Relaxed point defects in Ag2CuAsS4 (I-4)

Each is one defect in a periodic cell, named by the atoms that it adds and removes. Nearby atoms may have rearranged, and its site needn't be the most stable one. Unless it was free, the lattice is the bulk crystal's, which may come from another functional.

One Ag vacancy (Ag11As6Cu6S24, charge -1), loosely relaxed in r2SCAN:
47
Lattice="-8.5445 2.8482 -5.1714 -2.8482 8.5445 5.1714 2.8482 8.5445 -5.1714" pbc="T T T"
Ag -5.685 11.416 -10.27
Ag -5.766 8.569 -7.774
As -2.871 11.395 -7.729
S -4.281 12.615 -6.609
S -7.126 15.904 -6.564
S -4.242 6.871 -6.492
S -1.449 10.232 -6.46
S -7.197 10.236 -6.436
Ag -2.797 8.503 -5.182
Cu -5.636 11.426 -5.236
Ag -8.449 14.244 -5.241
Cu -5.681 5.734 -5.133
Ag -8.467 8.478 -5.108
Cu 0.015 11.375 -5.113
S -4.54 15.587 -3.952
S -4.522 4.179 -3.9
S -4.512 9.932 -3.915
S -6.843 12.83 -3.888
S -1.166 12.882 -3.867
S -6.834 18.52 -3.874
S -6.862 7.102 -3.762
S -1.185 7.11 -3.82
S 1.189 9.947 -3.78
As -5.695 8.549 -2.615
As -0.003 8.561 -2.596
Ag -8.602 11.405 -2.604
Ag -2.874 11.413 -2.6
As -5.704 14.249 -2.613
Ag -2.93 17.064 -2.602
Ag -2.939 5.667 -2.546
As 0.013 14.251 -2.541
S -1.386 4.014 -1.264
S -4.319 7.428 -1.274
S -7.064 9.742 -1.326
S -1.382 9.73 -1.304
S -10.011 13.097 -1.269
S -4.314 13.117 -1.301
S -1.391 15.462 -1.295
Ag -5.67 5.63 -0.103
Cu -8.545 8.554 -0.065
Cu -2.82 8.573 0.011
Ag -5.624 11.364 -0.021
Cu -2.817 14.267 0.013
S -1.69 7.06 1.279
S -4.001 9.996 1.334
S -1.674 12.732 1.262
As -2.852 11.405 2.614

One Cu vacancy (Ag12As6Cu5S24, charge -1), relaxed in r2SCAN:
47
Lattice="-8.5445 2.8482 -5.1714 -2.8482 8.5445 5.1714 2.8482 8.5445 -5.1714" pbc="T T T"
Ag -5.841 8.677 -7.693
Ag -5.704 14.123 -7.679
S -4.247 6.931 -6.479
S -1.444 10.248 -6.476
S -7.186 10.41 -6.391
S -4.243 12.417 -6.421
S -7.173 15.92 -6.45
Ag -8.395 8.542 -5.252
Cu -5.667 5.72 -5.167
Ag -2.878 14.144 -5.232
Ag -8.485 2.842 -5.143
Ag -2.843 8.613 -5.111
Ag -8.486 14.149 -5.115
S -4.691 9.888 -3.953
S -4.508 4.191 -3.923
S -1.182 7.158 -3.872
S 1.14 9.901 -3.891
S -6.72 12.844 -3.92
S -4.52 15.603 -3.886
S -6.885 7.097 -3.816
S -1.174 12.844 -3.843
S -6.84 18.534 -3.85
Ag -3.027 11.338 -2.679
Ag -8.498 11.466 -2.686
As -5.702 2.873 -2.568
Ag -2.919 5.706 -2.593
As -5.688 8.529 -2.592
As -0.032 8.548 -2.559
As 0.009 14.237 -2.577
As -5.747 14.266 -2.592
Ag -2.896 17.078 -2.586
S -1.366 4.044 -1.292
S -7.084 9.704 -1.319
S -1.437 9.76 -1.335
S -9.999 13.085 -1.303
S -4.323 13.13 -1.302
S -1.36 15.43 -1.294
S -4.345 7.372 -1.241
Ag -5.626 11.351 -0.064
Cu -2.836 2.883 0.008
Cu -8.519 8.55 0.004
Cu -2.814 8.545 0.012
Cu -2.823 14.27 0.008
S -1.648 7.038 1.276
S -3.996 9.997 1.318
S -1.662 12.763 1.285
As -2.845 11.407 2.595

One As vacancy (Ag12As5Cu6S24, charge -5), loosely relaxed in r2SCAN:
47
Lattice="-8.5445 2.8482 -5.1714 -2.8482 8.5445 5.1714 2.8482 8.5445 -5.1714" pbc="T T T"
Ag -5.499 8.478 -7.434
Ag -5.934 14.097 -7.445
S -7.141 10.171 -6.566
S -1.506 10.177 -6.4
S -4.251 12.493 -6.34
S -7.065 16.077 -6.331
Ag -2.948 8.34 -5.25
Ag -8.498 8.518 -5.209
Cu -5.786 5.975 -5.133
Cu -5.805 11.35 -5.11
Ag -8.232 14.264 -4.975
Ag -2.988 14.222 -4.926
S -1.065 7.007 -4.147
S -4.636 4.301 -4.021
S -4.51 9.879 -3.855
S 1.208 9.853 -3.892
S -1.12 12.823 -3.906
S -6.774 12.779 -3.759
S -4.645 15.603 -3.816
S -6.823 18.558 -3.829
S -7.03 7.13 -3.663
Ag -8.664 11.591 -2.872
Ag -2.899 5.77 -2.82
As -0.078 8.451 -2.662
As -5.669 2.884 -2.545
As -5.716 8.578 -2.548
Ag -2.874 11.374 -2.133
S -4.305 13.175 -1.51
S -1.449 4.057 -1.367
S -7.051 9.842 -1.352
S -1.387 15.392 -1.375
S -4.325 7.327 -1.315
S -10.066 13.145 -1.261
S -7.084 15.235 -1.314
S -1.268 9.768 -1.212
Ag -5.639 11.657 -0.169
Cu -2.777 13.965 -0.157
Cu -2.879 8.62 -0.071
Ag -11.309 11.291 -0.087
Cu -2.81 2.812 -0.015
Cu -8.295 8.64 0.074
S -1.684 7.115 1.233
S -4.097 10.021 1.28
S -1.591 12.752 1.345
Ag -5.834 8.543 2.232
As -2.864 11.411 2.542
As -2.817 5.679 2.575

One As vacancy (Ag12As5Cu6S24, charge -4, atomic moments summing to 0.8 μB), relaxed in r2SCAN:
47
Lattice="-8.5445 2.8482 -5.1714 -2.8482 8.5445 5.1714 2.8482 8.5445 -5.1714" pbc="T T T"
Ag -5.547 8.569 -7.628
Ag -5.856 14.211 -7.542
S -7.168 10.187 -6.537
S -1.521 10.2 -6.447
S -4.28 12.539 -6.351
S -7.091 16.069 -6.321
Ag -2.926 8.281 -5.282
Ag -8.505 8.511 -5.166
Cu -0.022 11.384 -5.187
Cu -5.634 5.804 -5.116
Cu -5.801 11.367 -5.109
Ag -8.259 14.219 -5.013
Ag -3.002 14.273 -4.941
S -4.517 4.197 -3.972
S -1.078 7.098 -4.039
S -4.497 9.867 -3.917
S 1.195 9.91 -3.889
S -1.182 12.828 -3.876
S -6.786 18.577 -3.886
S -6.917 7.113 -3.754
S -4.678 15.569 -3.762
S -6.793 12.778 -3.747
Ag -8.67 11.572 -2.874
Ag -2.884 5.766 -2.744
As -0.051 8.53 -2.619
As -5.69 8.567 -2.571
As -0.002 14.223 -2.564
As -5.696 2.903 -2.541
Ag -2.997 11.441 -2.34
S -7.055 9.803 -1.384
S -4.353 13.205 -1.36
S -7.166 15.323 -1.388
S -1.442 4.057 -1.331
S -4.322 7.339 -1.306
S -1.347 9.8 -1.283
S -1.409 15.398 -1.329
S -10.056 13.133 -1.247
Cu -2.844 8.596 -0.056
Ag -11.334 11.313 -0.062
Ag -5.515 11.491 -0.133
Cu -2.806 14.032 -0.052
Cu -8.261 8.579 0.074
S -1.687 7.087 1.259
S -4.061 9.958 1.328
S -1.594 12.738 1.333
Ag -5.813 8.467 2.244
As -2.86 11.406 2.579

One interstitial S atom (Ag12As6Cu6S25, charge -2), loosely relaxed in r2SCAN:
49
Lattice="-8.5445 2.8482 -5.1714 -2.8482 8.5445 5.1714 2.8482 8.5445 -5.1714" pbc="T T T"
Ag -5.486 8.723 -7.722
As -2.943 11.499 -7.492
Ag -6.09 14.553 -7.499
S -4.535 12.826 -6.509
S -4.273 6.873 -6.374
S -7.17 10.232 -6.39
S -0.798 9.289 -6.309
S -7.013 16.327 -5.998
Ag -8.329 14.306 -5.294
Ag -2.925 8.655 -5.171
Cu -0.041 11.103 -5.209
Cu -5.93 5.856 -5.114
Cu -5.766 11.525 -5.133
Cu -5.554 17.241 -4.409
S -1.237 12.668 -4.223
S -4.54 10.049 -3.891
S -4.619 15.298 -3.897
S -7.001 18.902 -3.904
S -1.112 7.159 -3.812
S -7.012 7.313 -3.775
S 1.353 9.897 -3.799
S -4.799 4.489 -3.713
S -7.069 12.741 -3.687
Ag -2.813 11.512 -2.673
Ag -2.867 5.691 -2.608
As 0.088 8.554 -2.577
As -5.771 8.704 -2.566
As 0.085 13.962 -2.594
As -5.822 14.149 -2.508
Ag -8.749 11.246 -2.413
S -1.463 15.295 -1.638
S -1.456 3.896 -1.393
S -4.327 7.517 -1.305
S -1.269 9.774 -1.332
S -10.091 13.168 -1.296
S -7.05 9.792 -1.153
S -4.362 13.068 -1.234
Ag -5.606 5.621 -0.259
Ag -0.123 5.619 -0.17
Cu -2.783 14.283 -0.062
Cu -2.677 8.499 -0.037
Ag -5.933 11.717 0.21
S -3.644 10.387 0.868
S -1.68 6.991 1.299
S -1.488 12.981 1.31
Ag -4.897 8.039 1.446
S -6.728 9.79 2.072
As -2.729 11.548 2.456
Ag -3.055 8.447 4.821

One interstitial S atom (Ag12As6Cu6S25, charge -1, atomic moments summing to 0.8 μB), relaxed in r2SCAN:
49
Lattice="-8.5445 2.8482 -5.1714 -2.8482 8.5445 5.1714 2.8482 8.5445 -5.1714" pbc="T T T"
Ag -5.567 8.755 -7.761
As -2.958 11.426 -7.573
Ag -5.951 14.483 -7.57
S -4.483 12.767 -6.513
S -4.221 6.994 -6.426
S -7.184 10.26 -6.385
S -0.682 9.427 -6.258
S -7.233 16.161 -6.294
Cu -5.774 5.919 -5.151
Ag -8.487 8.473 -5.232
Ag -8.462 14.231 -5.186
Ag -2.797 8.679 -5.107
Cu -5.76 11.524 -5.124
Cu -5.518 17.268 -4.688
S -4.784 15.23 -4.153
S -7.01 18.823 -3.983
S -4.558 10.008 -3.896
S -1.063 12.658 -3.921
S -4.772 4.411 -3.797
S -1.169 7.139 -3.78
S 1.34 9.859 -3.764
S -6.926 7.236 -3.731
S -7.083 12.734 -3.688
Ag -2.973 5.686 -2.593
As 0.034 8.553 -2.558
Ag -2.944 11.503 -2.579
As -5.849 14.2 -2.558
As -0.046 14.179 -2.596
As -5.772 8.688 -2.523
Ag -8.797 11.323 -2.387
S -1.543 15.456 -1.591
S -1.4 4.052 -1.378
S -1.351 9.757 -1.331
S -10.05 13.28 -1.285
S -4.379 7.477 -1.211
S -7.094 9.816 -1.166
S -4.411 13.125 -1.248
Ag -5.489 5.356 -0.166
Cu -2.641 2.689 -0.054
Cu -2.848 14.339 -0.062
Cu -2.702 8.47 0.001
Ag -5.784 11.619 0.337
S -3.672 10.326 0.983
S -1.647 6.987 1.296
Ag -5.122 7.835 1.316
S -1.53 13.03 1.279
S -6.692 9.701 2.108
As -2.731 11.599 2.467
Ag -2.959 8.565 4.819

One interstitial Ag atom (Ag13As6Cu6S24, charge +1), loosely relaxed in r2SCAN:
49
Lattice="-8.5445 2.8482 -5.1714 -2.8482 8.5445 5.1714 2.8482 8.5445 -5.1714" pbc="T T T"
As -2.897 11.257 -7.772
Ag -5.791 8.439 -7.698
S -1.475 10.159 -6.483
S -7.102 10.31 -6.496
S -4.173 12.555 -6.491
S -7.096 15.95 -6.511
S -4.23 6.823 -6.44
Ag -8.368 8.498 -5.356
Ag -3.013 8.591 -5.207
Cu -0.087 11.34 -5.156
Cu -5.658 11.48 -5.177
Ag -8.379 14.232 -5.237
Cu -5.643 5.676 -5.08
S -4.548 3.917 -4.051
S -1.006 7.435 -4.135
S -6.808 7.192 -3.865
S 1.289 10 -3.916
S -1.149 12.861 -3.903
S -4.536 15.605 -3.896
S -4.544 9.998 -3.85
S -6.845 12.841 -3.835
S -6.945 18.416 -3.824
Ag -1.465 5.639 -2.671
Ag -8.613 11.337 -2.666
Ag -8.473 5.722 -2.59
Ag -4.208 5.697 -2.555
As 0.116 8.669 -2.629
Ag -2.865 11.463 -2.591
As -5.685 14.243 -2.57
Ag -2.863 17.016 -2.588
As -5.737 8.664 -2.55
S -1.313 9.798 -1.376
S -7.112 9.807 -1.276
S -9.897 13.005 -1.273
S -4.27 13.132 -1.268
S -1.309 15.389 -1.337
S -1.281 3.802 -1.203
S -4.353 7.594 -1.167
Ag -5.398 11.275 -0.082
Ag -5.673 5.69 -0.004
Cu -8.526 8.572 0.005
Cu -2.599 8.585 -0.009
Ag -11.318 11.341 -0.018
Cu -2.73 14.215 0.041
S -1.588 6.968 1.169
S -3.909 9.882 1.34
S -1.624 12.662 1.256
As -2.789 5.688 2.538
As -2.738 11.256 2.601

One interstitial Cu atom (Ag12As6Cu7S24, charge +1), loosely relaxed in r2SCAN:
49
Lattice="-8.5445 2.8482 -5.1714 -2.8482 8.5445 5.1714 2.8482 8.5445 -5.1714" pbc="T T T"
As -2.894 11.28 -7.771
Ag -5.835 8.471 -7.728
S -4.231 6.853 -6.478
S -1.485 10.172 -6.464
S -7.104 10.318 -6.466
S -4.197 12.566 -6.516
S -7.112 15.962 -6.501
Ag -8.379 8.49 -5.352
Ag -8.341 14.19 -5.257
Ag -2.911 8.509 -5.184
Cu -0.07 11.374 -5.179
Cu -5.622 11.459 -5.158
Cu -5.615 5.703 -5.1
S -4.55 3.934 -4.062
S 1.251 9.954 -3.959
S -6.811 7.176 -3.865
S -1.076 7.252 -3.935
S -4.508 9.952 -3.877
S -1.148 12.858 -3.887
S -4.518 15.575 -3.929
S -6.832 12.82 -3.822
S -6.92 18.411 -3.814
Ag -8.538 5.726 -2.613
Ag -4.018 5.703 -2.594
Cu -1.368 5.652 -2.554
As -5.726 8.645 -2.563
As 0.099 8.655 -2.601
Ag -8.635 11.382 -2.623
Ag -2.907 11.491 -2.599
As -5.68 14.246 -2.579
Ag -2.919 17.038 -2.597
S -1.332 9.802 -1.375
S -1.347 3.914 -1.311
S -7.108 9.794 -1.297
S -1.344 15.41 -1.34
S -4.339 7.575 -1.18
S -9.949 13.063 -1.249
S -4.287 13.143 -1.248
Ag -5.633 5.661 -0.061
Ag -5.416 11.262 -0.087
Cu -8.511 8.565 0.004
Cu -2.614 8.593 0.003
Ag -11.292 11.306 -0.022
Cu -2.731 14.233 0.051
S -1.589 6.988 1.196
S -1.608 12.654 1.219
S -3.926 9.89 1.348
As -2.806 5.703 2.548
As -2.752 11.297 2.565

One interstitial As atom (Ag12As7Cu6S24, charge +3), loosely relaxed in r2SCAN:
49
Lattice="-8.5445 2.8482 -5.1714 -2.8482 8.5445 5.1714 2.8482 8.5445 -5.1714" pbc="T T T"
Ag -5.787 8.54 -7.695
Ag -5.75 14.309 -7.721
As -2.924 11.398 -7.647
S -4.232 6.95 -6.474
S -7.17 10.265 -6.443
S -1.462 10.281 -6.434
S -4.255 12.633 -6.429
S -7.192 15.971 -6.448
Ag -8.437 14.155 -5.29
Cu -5.663 5.811 -5.163
Ag -2.893 8.639 -5.16
Cu -5.703 11.439 -5.17
Cu -5.77 17.174 -5.145
Ag -8.466 19.87 -5.145
S -1.068 7.29 -4.008
S -4.559 4.22 -3.929
S -4.574 9.972 -3.857
S 1.245 9.958 -3.904
S -6.873 12.844 -3.852
S -1.13 12.866 -3.899
S -4.562 15.641 -3.945
S -6.882 7.174 -3.847
S -6.889 18.534 -3.761
Ag -3.262 6.304 -3.092
Ag -8.636 11.427 -2.658
Ag -2.821 11.395 -2.706
As -5.775 14.342 -2.662
As -5.775 8.616 -2.569
As 0.083 8.638 -2.573
Ag -2.955 17.105 -2.599
S -1.39 3.993 -1.461
S -1.384 9.729 -1.37
S -4.267 13.138 -1.404
S -4.392 7.475 -1.26
S -7.186 9.772 -1.302
S -1.366 15.465 -1.318
S -9.945 13.048 -1.209
Ag 0.041 5.589 -0.151
Cu -2.766 2.887 -0.01
Ag -5.644 5.706 0.04
Cu -2.694 8.462 -0.047
Cu -2.654 14.203 0.035
Ag -5.874 10.881 0.442
As -4.652 13.086 0.977
S -1.605 6.99 1.239
S -3.856 9.833 1.325
S -1.544 12.649 1.286
As -2.838 5.714 2.57
As -2.744 11.292 2.647

One interstitial As atom (Ag12As7Cu6S24, charge +1), loosely relaxed in r2SCAN:
49
Lattice="-8.5445 2.8482 -5.1714 -2.8482 8.5445 5.1714 2.8482 8.5445 -5.1714" pbc="T T T"
Ag -5.672 11.381 -10.175
As -2.935 11.38 -7.671
Ag -5.837 8.679 -7.627
S -7.181 10.334 -6.355
S -1.455 10.302 -6.392
S -4.209 12.631 -6.401
S -7.157 16.093 -6.436
Ag -2.87 8.519 -5.394
Ag -8.438 8.459 -5.256
Cu -5.661 5.717 -5.16
Cu -5.649 11.446 -5.162
Ag -8.359 14.302 -5.227
S -1.609 6.78 -4.135
S -4.539 15.651 -4.083
S -4.479 9.903 -3.973
S -4.61 4.148 -3.869
S -6.869 12.827 -3.907
S -6.803 7.152 -3.848
S 1.302 10.034 -3.762
S -1.141 12.862 -3.841
S -6.881 18.496 -3.784
As -5.779 14.366 -2.778
Ag -2.709 11.138 -2.73
Ag -8.798 11.58 -2.721
As 0.029 8.537 -2.649
As -5.696 8.635 -2.625
Ag -3.053 17.064 -2.571
Ag -8.532 5.851 -2.504
Ag -3.345 5.711 -2.253
S -4.12 13.127 -1.67
S -7.169 9.88 -1.524
S -7.172 15.393 -1.421
S -1.432 4.072 -1.329
S -1.212 9.804 -1.263
S -1.355 15.553 -1.307
S -10.065 13.131 -1.202
S -4.364 7.661 -1.132
Ag -5.499 5.701 -0.071
Cu -8.466 8.752 -0.059
Cu -2.544 14.155 -0.061
Cu -2.621 8.673 0.018
Cu -2.756 2.858 0.078
Ag -6.022 10.683 0.48
As -4.659 13.206 0.532
S -1.648 7.013 1.202
S -3.904 9.884 1.43
S -1.5 12.723 1.354
As -2.849 5.763 2.573
As -2.849 11.422 2.638

One interstitial As atom (Ag12As7Cu6S24, charge +2, atomic moments summing to 0.7 μB), loosely relaxed in r2SCAN:
49
Lattice="-8.5445 2.8482 -5.1714 -2.8482 8.5445 5.1714 2.8482 8.5445 -5.1714" pbc="T T T"
As -2.965 11.358 -7.678
Ag -5.827 8.576 -7.627
S -7.18 15.962 -6.472
S -4.235 6.936 -6.44
S -7.173 10.31 -6.387
S -1.492 10.265 -6.437
S -4.248 12.619 -6.422
Ag -8.454 14.173 -5.292
Ag -8.476 19.882 -5.15
Cu -5.661 5.761 -5.145
Ag -2.866 8.61 -5.127
Cu -5.693 11.484 -5.124
Ag -2.814 14.249 -5.12
S -1.014 7.285 -3.967
S -4.572 15.652 -3.952
S -4.597 4.179 -3.869
S -6.863 7.179 -3.86
S -4.578 9.967 -3.86
S 1.265 10.004 -3.914
S -1.132 12.859 -3.917
S -6.894 12.869 -3.829
S -6.944 18.473 -3.774
Ag -3.278 6.347 -3.116
Ag -2.794 11.345 -2.724
Ag -8.549 5.757 -2.552
As -5.77 8.614 -2.557
As 0.123 8.653 -2.587
Ag -8.668 11.424 -2.648
As -5.79 14.363 -2.648
Ag -2.962 17.107 -2.586
S -1.405 4.016 -1.468
S -1.361 9.724 -1.369
S -4.204 13.122 -1.427
S -7.185 9.79 -1.318
S -1.353 15.454 -1.34
S -4.395 7.478 -1.24
S -9.966 13.066 -1.221
Ag 0.054 5.571 -0.166
Cu -2.774 2.889 -0.052
Cu -2.686 8.471 -0.056
Cu -8.609 8.629 0.003
Cu -2.625 14.212 0.035
Ag -5.911 10.836 0.507
As -4.69 13.099 0.8
S -1.6 6.979 1.221
S -1.496 12.677 1.32
S -3.844 9.819 1.352
As -2.83 5.705 2.549
As -2.763 11.336 2.631

S in place of one Ag atom (Ag11As6Cu6S25, charge +1), loosely relaxed in r2SCAN:
48
Lattice="-8.5445 2.8482 -5.1714 -2.8482 8.5445 5.1714 2.8482 8.5445 -5.1714" pbc="T T T"
Ag -5.782 8.575 -7.75
S -5.864 13.625 -7.795
S -4.61 12.511 -6.628
S -4.183 6.965 -6.501
S -7.261 16.026 -6.528
S -1.41 10.281 -6.448
S -7.256 10.153 -6.345
Cu -5.554 5.785 -5.155
Ag -2.752 8.561 -5.165
Ag -8.477 14.298 -5.198
Cu 0.132 11.355 -5.081
Ag -8.549 8.422 -4.967
Cu -5.839 11.374 -5.038
S -4.443 4.164 -4.036
S -4.546 15.603 -4.004
S -4.441 9.993 -3.888
S -1.173 12.846 -3.922
S -1.213 7.149 -3.793
S -6.749 7.173 -3.823
S 1.348 9.726 -3.838
S -6.931 12.891 -3.807
S -6.789 18.463 -3.849
As -5.592 2.836 -2.7
Ag -2.963 5.62 -2.579
As -5.644 8.602 -2.629
Ag -2.856 11.475 -2.569
As -5.696 14.301 -2.617
Ag -2.969 17.059 -2.628
Ag -8.649 11.405 -2.525
As -0.126 8.458 -2.402
S -1.377 4.055 -1.276
S -4.302 7.413 -1.316
S -7.035 9.758 -1.344
S -9.969 13.221 -1.278
S -4.281 13.205 -1.305
S -1.434 15.516 -1.296
S -1.418 9.749 -1.204
Ag -11.047 11.273 -0.237
Ag -5.494 11.364 -0.169
Ag -5.693 5.649 -0.1
Cu -8.538 8.567 -0.133
Cu -2.934 8.59 0.049
Cu -2.836 14.34 0.05
S -1.722 7.104 1.291
S -1.693 12.791 1.264
S -4.052 10.027 1.358
As -2.929 5.769 2.574
As -2.858 11.448 2.589

S in place of one Cu atom (Ag12As6Cu5S25, charge +1), loosely relaxed in r2SCAN:
48
Lattice="-8.5445 2.8482 -5.1714 -2.8482 8.5445 5.1714 2.8482 8.5445 -5.1714" pbc="T T T"
Ag -5.614 8.511 -7.815
S -7.676 9.877 -6.56
S -3.992 12.864 -6.553
S -4.177 6.881 -6.458
S -1.498 10.322 -6.394
S -7.137 15.99 -6.341
S -6.339 11.244 -5.856
Cu -5.537 5.63 -5.176
Ag -2.988 8.648 -5.214
Ag -8.439 2.96 -5.109
Cu -5.628 17.114 -5.022
Ag -2.816 14.262 -4.859
Ag -8.681 8.141 -4.781
S -7.134 12.511 -4.536
S -1.276 7.131 -4.078
S -4.37 4.124 -3.977
S -6.681 7.122 -3.882
S 1.142 9.924 -3.83
S -6.839 18.63 -3.799
S -4.459 9.919 -3.692
S -1.117 12.828 -3.741
S -4.47 15.702 -3.683
As -0.246 8.563 -2.774
Ag -2.937 5.757 -2.674
Ag -8.416 11.391 -2.652
As -5.639 2.993 -2.564
Ag -8.559 5.848 -2.608
As -5.6 8.51 -2.502
As -5.663 14.185 -2.546
As 0.023 14.276 -2.499
Ag -2.98 11.53 -2.446
S -1.39 4.011 -1.366
S -1.559 9.651 -1.4
S -7.06 9.673 -1.284
S -9.907 13.086 -1.317
S -4.313 7.291 -1.183
S -1.304 15.513 -1.243
S -4.248 13.203 -1.12
Ag -0.159 11.4 -0.294
Ag -5.526 11.276 -0.151
Cu -2.815 2.924 0.03
Cu -2.839 8.474 0.054
Cu -2.661 14.292 0.056
S -3.951 9.97 1.327
S -1.592 12.745 1.29
S -1.641 7.047 1.353
As -2.798 11.372 2.592
Ag -5.686 8.683 2.721

S in place of one As atom (Ag12As5Cu6S25, charge +1), loosely relaxed in r2SCAN:
48
Lattice="-8.5445 2.8482 -5.1714 -2.8482 8.5445 5.1714 2.8482 8.5445 -5.1714" pbc="T T T"
Ag -5.792 8.523 -7.771
Ag -5.744 14.248 -7.785
As -2.855 11.387 -7.748
S -4.227 12.582 -6.482
S -7.175 15.922 -6.46
S -1.476 10.24 -6.446
S -7.157 10.26 -6.438
Cu -5.651 5.723 -5.189
Ag -8.491 8.51 -5.185
Ag -2.839 8.491 -5.197
Cu -5.7 11.448 -5.14
Ag -8.45 14.18 -5.124
Cu -5.667 17.063 -5.143
S -4.524 4.183 -3.906
S -6.833 7.134 -3.877
S -4.533 9.902 -3.887
S 1.172 9.895 -3.908
S -4.571 15.545 -3.868
S -1.18 7.154 -3.827
S -6.813 12.848 -3.799
S -1.167 12.834 -3.847
S -6.864 18.52 -3.844
Ag -2.924 5.688 -2.583
As -5.696 8.536 -2.573
As 0.001 8.566 -2.573
Ag -8.601 11.384 -2.587
Ag -2.885 11.367 -2.618
As -0.007 14.244 -2.576
S -5.691 14.259 -2.563
Ag -2.925 17.093 -2.61
S -4.377 13.195 -1.361
S -7.059 15.371 -1.354
S -1.39 4.037 -1.308
S -4.312 7.4 -1.268
S -7.084 9.703 -1.291
S -1.365 9.737 -1.278
S -10.017 13.112 -1.312
S -1.394 15.426 -1.315
Ag -5.613 11.39 -0.066
Cu -2.822 2.866 0.007
Ag -5.641 5.699 0.005
Cu -2.817 8.562 0.009
Ag -11.327 11.366 -0.017
Cu -2.867 14.273 -0.009
S -1.713 12.746 1.227
S -1.678 7.039 1.27
S -4.025 9.998 1.289
As -2.879 11.406 2.578

Ag in place of one S atom (Ag13As6Cu6S23, charge +1), loosely relaxed in r2SCAN:
48
Lattice="-8.5445 2.8482 -5.1714 -2.8482 8.5445 5.1714 2.8482 8.5445 -5.1714" pbc="T T T"
As -2.901 11.393 -7.753
Ag -5.818 14.192 -7.761
Ag -5.838 8.441 -7.611
S -4.187 6.867 -6.487
S -7.267 15.94 -6.486
S -1.534 10.207 -6.444
S -7.176 10.257 -6.421
S -4.251 12.588 -6.412
Cu -5.677 5.728 -5.223
Ag -8.467 8.492 -5.177
Ag -2.852 8.496 -5.128
Cu -5.705 11.461 -5.112
Ag -8.449 14.169 -5.092
Ag -4.364 15.976 -4.353
S -4.591 4.205 -3.907
S 1.171 9.85 -3.92
S -4.613 9.86 -3.862
S -6.878 7.066 -3.813
S -1.184 7.129 -3.844
S -1.185 12.76 -3.845
S -7 18.515 -3.768
S -6.903 12.78 -3.73
As -5.639 14.338 -2.714
Ag -2.902 5.627 -2.559
As -5.691 8.45 -2.559
As -0.011 8.527 -2.574
Ag -2.98 11.348 -2.557
Ag -8.477 11.191 -2.336
S -4.341 13.119 -1.36
S -1.496 15.378 -1.364
S -1.37 4.003 -1.294
S -4.208 7.412 -1.254
S -1.354 9.767 -1.329
S -10.018 13.076 -1.302
S -6.919 9.524 -0.936
Cu -8.965 9.058 -0.374
Ag -5.332 5.493 -0.347
Cu -2.827 2.807 -0.021
Cu -2.704 8.59 0.038
Ag -5.63 11.544 0.025
Cu -2.913 14.237 0
S -3.961 10.055 1.236
S -1.641 7.06 1.308
S -1.68 12.767 1.255
As -2.918 5.7 2.524
As -2.819 11.414 2.573
Ag -5.476 8.818 2.825
Ag -2.838 8.462 5.04

Ag in place of one S atom (Ag13As6Cu6S23, charge -1), loosely relaxed in r2SCAN:
48
Lattice="-8.5445 2.8482 -5.1714 -2.8482 8.5445 5.1714 2.8482 8.5445 -5.1714" pbc="T T T"
Ag -5.8 13.972 -7.886
As -3.125 11.205 -7.536
Ag -5.791 8.416 -7.417
S -7.283 15.888 -6.683
S -1.415 10.022 -6.617
S -7.032 10.468 -6.382
S -4.261 6.796 -6.138
S -4.626 13.473 -5.809
Ag -8.36 8.578 -5.42
Ag -8.416 19.481 -5.278
Cu -5.907 5.632 -5.069
Ag -2.756 8.551 -5.091
Ag -8.393 14.22 -5.117
Cu -5.742 11.771 -4.816
Ag -4.62 15.607 -4.54
S 1.27 9.74 -4.089
S -1.19 12.72 -4.074
S -4.603 10.029 -4.007
S -4.854 4.047 -3.791
S -1.106 7.089 -3.836
S -6.976 7.18 -3.817
S -6.892 18.19 -3.787
S -7.174 12.84 -3.419
Ag -2.953 5.399 -2.761
As -5.664 8.552 -2.677
As 0.083 8.541 -2.635
Ag -2.959 11.46 -2.64
As -5.782 14.353 -2.48
Ag -8.625 11.073 -2.25
S -4.021 7.502 -1.594
S -1.561 15.302 -1.523
S -1.359 3.994 -1.352
S -1.272 9.833 -1.429
S -10.148 13.012 -1.222
S -4.425 13.015 -1.237
S -6.874 9.505 -0.96
Ag -5.172 5.652 -0.573
Cu -8.921 8.935 -0.541
Cu -2.819 2.701 -0.133
Cu -2.653 8.602 -0.086
Cu -2.892 14.148 -0.018
Ag -5.823 11.545 0.222
S -3.903 10.071 1.116
S -1.633 7.039 1.197
S -1.609 12.778 1.339
As -2.951 5.644 2.363
Ag -5.487 8.66 2.495
As -2.808 11.369 2.549

Ag in place of one S atom (Ag13As6Cu6S23, charge -3), loosely relaxed in r2SCAN:
48
Lattice="-8.5445 2.8482 -5.1714 -2.8482 8.5445 5.1714 2.8482 8.5445 -5.1714" pbc="T T T"
As -3.306 11.324 -7.671
Ag -5.596 13.558 -7.708
Ag -5.631 8.487 -7.642
S -1.615 10.232 -6.534
S -6.793 15.48 -6.499
S -7.028 10.391 -6.409
S -4.302 6.833 -6.204
S -4.223 13.034 -5.701
Ag -8.394 8.577 -5.252
Cu -5.915 5.631 -5.118
Ag -2.705 8.497 -5.102
Ag -8.362 14.31 -4.994
Cu -5.853 11.688 -4.826
Ag -4.771 15.265 -4.631
S 1.305 9.705 -4.104
S -6.882 18.222 -4.066
S -4.57 9.995 -4.01
S -1.063 12.728 -3.92
S -4.835 4.11 -3.818
S -6.973 7.124 -3.758
S -1.151 7.087 -3.734
S -7.205 12.757 -3.377
As -5.655 8.562 -2.707
Ag -3.037 11.671 -2.732
Ag -3.049 5.469 -2.632
As 0.092 8.559 -2.62
As -0.022 14.2 -2.509
As -5.814 14.282 -2.471
Ag -8.874 11.028 -2.358
S -1.904 15.52 -1.751
S -4.041 7.589 -1.484
S -1.206 9.921 -1.469
S -1.379 4.028 -1.339
S -6.883 9.722 -1.224
S -10.207 13.044 -1.24
S -4.483 13.029 -1.144
Cu -8.715 8.774 -0.615
Ag -5.02 5.782 -0.307
Ag -0.069 16.499 -0.307
Cu -2.764 2.725 -0.077
Cu -2.532 8.72 -0.12
Cu -2.899 14.312 -0.079
Ag -5.813 11.433 0.337
S -1.718 7.001 1.121
S -3.841 10.079 1.139
S -1.631 12.875 1.254
Ag -5.753 8.978 2.431
As -2.806 11.461 2.533
